Relaxed structures: Pnma Sr2Ge(001) on Fm-3m LiI(100)

3 cells of Sr2Ge(001) on 7 of LiI(100), with [1-10] along [01-3]; the film is strained by +2.6% and −2.8% in the plane and +0.2% along its normal. The learned potential PET-MAD placed the film on the substrate, for up to three pairs of terminations. DFT then relaxed up to 6 Å on each side of the interface, with the rest of the substrate held and the rest of the film rigid, and the same atoms of each slab alone.

The interface (30 Ge, 49 I, 49 Li and 60 Sr atoms), relaxed in r2SCAN+rVV10:
188
Lattice="4.2215 8.443 0 -12.6645 4.2215 0 0 0 57.6" pbc="T T F"
I -2.106 2.107 7.101
I -10.549 6.328 7.101
I -6.327 6.328 7.101
I -2.106 6.328 7.101
I 2.116 6.328 7.101
I -6.327 10.55 7.101
I -2.106 10.55 7.101
Li -12.659 4.223 7.367
Li -8.438 4.223 7.367
Li -4.216 4.223 7.367
Li 0.005 4.223 7.367
Li -8.438 8.444 7.367
Li -4.216 8.444 7.367
Li 0.005 8.444 7.367
Li -6.319 2.118 10.03
Li -2.097 2.118 10.03
Li -10.54 6.339 10.03
Li -6.319 6.339 10.03
Li -2.097 6.339 10.03
Li 2.124 6.339 10.03
Li -6.319 10.561 10.03
I -8.44 4.219 10.161
I -4.218 4.219 10.161
I 0.003 4.219 10.161
I -8.44 8.441 10.161
I -4.218 8.441 10.161
I 0.003 8.441 10.161
I -8.44 12.662 10.161
Li 0 0 13.08
I -6.332 2.111 13.08
I -2.111 2.111 13.08
Li -8.443 4.221 13.08
Li -4.222 4.221 13.08
Li 0 4.221 13.08
I -10.554 6.332 13.08
I -6.332 6.332 13.08
I -2.111 6.332 13.08
I 2.111 6.332 13.08
Li -8.443 8.443 13.08
Li -4.221 8.443 13.08
Li 0 8.443 13.08
I -6.332 10.554 13.08
I 0 0 16.065
Li -6.332 2.111 16.065
Li -2.111 2.111 16.065
I -8.443 4.221 16.065
I -4.222 4.221 16.065
I 0 4.221 16.065
Li -10.554 6.332 16.065
Li -6.332 6.332 16.065
Li -2.111 6.332 16.065
Li 2.111 6.332 16.065
I -8.443 8.443 16.065
I -4.221 8.443 16.065
I 0 8.443 16.065
Li -6.332 10.554 16.065
Li 0 0 19.05
I -6.332 2.111 19.05
I -2.111 2.111 19.05
Li -8.443 4.221 19.05
Li -4.222 4.221 19.05
Li 0 4.221 19.05
I -10.554 6.332 19.05
I -6.332 6.332 19.05
I -2.111 6.332 19.05
I 2.111 6.332 19.05
Li -8.443 8.443 19.05
Li -4.221 8.443 19.05
Li 0 8.443 19.05
I -6.332 10.554 19.05
Li -2.072 2.188 21.892
Li -6.344 6.338 21.936
Li 2.032 6.283 21.948
I -0.012 4.227 21.987
I -8.458 4.291 22.019
I -4.225 8.361 21.983
I 4.146 8.443 21.979
Li -6.116 10.51 22.035
I -4.221 4.214 22.06
Li -10.598 6.338 22.116
Li -2.099 6.32 22.088
I -8.47 8.437 22.089
I 0.075 8.466 22.058
Li -2.313 10.541 22.117
Li -8.142 12.418 24.629
Li -4.628 4.154 24.783
Li -0.162 8.599 24.819
Li -8.471 8.43 24.878
I -1.894 6.24 25.035
I -6.299 10.457 24.956
I -2.237 10.562 24.966
I -10.906 6.397 25.09
I 2.344 6.523 25.453
I -6.289 6.37 25.624
I -2.599 2.217 25.795
Li -9.521 4.35 26.437
Li 0.242 4.66 26.442
Li -2.892 8.42 26.46
Sr -0.185 1.284 28.134
Sr -2.956 5.335 28.192
Sr -5.84 9.57 28.199
Sr -4.404 1.605 28.764
Ge -9.93 4.189 28.922
Sr -7.143 5.816 28.854
Sr 2.692 5.923 28.864
Ge -2.924 8.376 28.95
Ge -0.02 4.267 28.969
Sr -10.486 6.824 30.507
Sr -0.647 6.846 30.532
Sr -3.495 11.005 30.514
Ge -4.934 4.165 30.622
Ge -7.74 8.441 30.62
Ge 2.099 8.499 30.613
Sr -1.707 3.236 31.394
Sr -4.526 7.413 31.416
Sr -7.356 11.697 31.387
Sr -0.969 9.602 32.849
Sr -8.024 5.35 32.864
Sr 1.826 5.354 32.852
Ge -11.317 6.326 33.514
Ge -1.467 6.326 33.514
Ge -4.281 10.547 33.514
Sr -4.258 4.654 33.762
Sr -7.072 8.876 33.762
Sr 2.778 8.876 33.762
Sr -10.58 3.813 35.255
Sr -0.73 3.813 35.255
Sr -3.544 8.035 35.255
Ge -3.519 2.144 35.502
Ge -6.334 6.365 35.502
Ge -9.148 10.587 35.502
Sr -6.846 3.094 36.18
Sr -9.66 7.315 36.18
Sr 0.19 7.315 36.18
Sr -0.51 0.981 37.63
Sr -3.325 5.203 37.63
Sr -6.139 9.424 37.63
Ge -9.848 4.252 38.305
Ge 0.002 4.252 38.305
Ge -2.812 8.473 38.305
Sr -4.244 1.705 38.553
Sr -7.058 5.927 38.553
Sr 2.792 5.927 38.553
Sr -10.588 6.764 40.051
Sr -0.738 6.764 40.051
Sr -3.552 10.986 40.051
Ge -4.983 4.215 40.297
Ge -7.797 8.437 40.297
Ge 2.053 8.437 40.297
Sr -1.658 3.261 40.973
Sr -4.473 7.482 40.973
Sr -7.287 11.704 40.973
Sr -7.993 5.374 42.425
Sr 1.857 5.374 42.425
Sr -0.957 9.595 42.425
Ge -11.317 6.326 43.102
Ge -1.467 6.326 43.102
Ge -4.281 10.547 43.102
Sr -4.258 4.654 43.35
Sr -7.072 8.876 43.35
Sr 2.778 8.876 43.35
Sr -10.58 3.813 44.843
Sr -0.73 3.813 44.843
Sr -3.544 8.035 44.843
Ge -3.519 2.144 45.09
Ge -6.334 6.365 45.09
Ge -9.148 10.587 45.09
Sr -6.846 3.094 45.768
Sr -9.66 7.315 45.768
Sr 0.19 7.315 45.768
Sr -0.466 1.014 47.23
Sr -3.281 5.235 47.23
Sr -6.095 9.457 47.23
Ge -9.93 4.235 48.014
Ge -0.08 4.235 48.014
Ge -2.894 8.457 48.014
Sr -4.349 1.641 48.071
Sr -7.164 5.863 48.071
Sr 2.687 5.863 48.071
Ge -4.951 4.232 49.675
Ge -7.765 8.454 49.675
Ge 2.085 8.454 49.675
Sr -7.638 2.629 49.835
Sr -10.452 6.851 49.835
Sr -0.602 6.851 49.835
Sr -2.121 2.996 50.475
Sr -4.935 7.217 50.475
Sr -7.749 11.439 50.475

The strained slab of Pnma Sr2Ge(001) alone (30 Ge and 60 Sr atoms), relaxed in r2SCAN+rVV10:
90
Lattice="4.2215 8.443 0 -12.6645 4.2215 0 0 0 35.84" pbc="T T F"
Sr -0.035 1.215 6.752
Sr -2.849 5.436 6.755
Sr -5.662 9.656 6.754
Sr -4.355 1.595 7.417
Sr -7.169 5.815 7.417
Sr 2.682 5.814 7.415
Ge -9.883 4.207 7.551
Ge -0.033 4.208 7.552
Ge -2.846 8.429 7.554
Sr -7.661 2.582 9.153
Ge -4.884 4.206 9.2
Sr -10.475 6.802 9.152
Sr -0.619 6.804 9.152
Ge -7.698 8.427 9.2
Ge 2.156 8.43 9.196
Sr -1.701 3.205 9.984
Sr -4.511 7.424 9.986
Sr -7.331 11.646 9.983
Sr -7.996 5.34 11.475
Sr 1.855 5.337 11.476
Sr -0.964 9.562 11.475
Ge -11.28 6.311 12.141
Ge -1.43 6.311 12.141
Ge -4.244 10.533 12.141
Sr -4.221 4.639 12.389
Sr -7.035 8.861 12.389
Sr 2.815 8.861 12.389
Sr -10.543 3.798 13.882
Sr -0.693 3.798 13.882
Sr -3.507 8.02 13.882
Ge -3.482 2.129 14.129
Ge -6.297 6.351 14.129
Ge -9.111 10.572 14.129
Sr -6.809 3.079 14.807
Sr -9.623 7.3 14.807
Sr 0.227 7.3 14.807
Sr -0.473 0.967 16.257
Sr -3.288 5.188 16.257
Sr -6.102 9.409 16.257
Ge -9.811 4.237 16.932
Ge 0.039 4.237 16.932
Ge -2.775 8.459 16.932
Sr -4.206 1.691 17.18
Sr -7.021 5.912 17.18
Sr 2.829 5.912 17.18
Sr -10.551 6.75 18.678
Sr -0.701 6.75 18.678
Sr -3.515 10.971 18.678
Ge -4.946 4.201 18.924
Ge -7.76 8.422 18.924
Ge 2.09 8.422 18.924
Sr -1.621 3.246 19.6
Sr -4.436 7.468 19.6
Sr -7.25 11.689 19.6
Sr -7.956 5.359 21.052
Sr 1.894 5.359 21.052
Sr -0.92 9.581 21.052
Ge -11.28 6.311 21.73
Ge -1.43 6.311 21.73
Ge -4.244 10.533 21.73
Sr -4.221 4.639 21.977
Sr -7.035 8.861 21.977
Sr 2.815 8.861 21.977
Sr -10.543 3.798 23.47
Sr -0.693 3.798 23.47
Sr -3.507 8.02 23.47
Ge -3.482 2.129 23.718
Ge -6.297 6.351 23.718
Ge -9.111 10.572 23.718
Sr -6.809 3.079 24.395
Sr -9.623 7.3 24.395
Sr 0.227 7.3 24.395
Sr -0.429 0.999 25.857
Sr -3.244 5.221 25.857
Sr -6.058 9.442 25.857
Ge -9.893 4.221 26.642
Ge -0.043 4.221 26.642
Ge -2.857 8.442 26.642
Sr -4.312 1.627 26.698
Sr -7.127 5.848 26.698
Sr 2.724 5.848 26.698
Ge -4.914 4.218 28.302
Ge -7.728 8.439 28.302
Ge 2.122 8.439 28.302
Sr -7.601 2.615 28.462
Sr -10.415 6.836 28.462
Sr -0.565 6.836 28.462
Sr -2.083 2.981 29.102
Sr -4.898 7.203 29.102
Sr -7.712 11.424 29.102
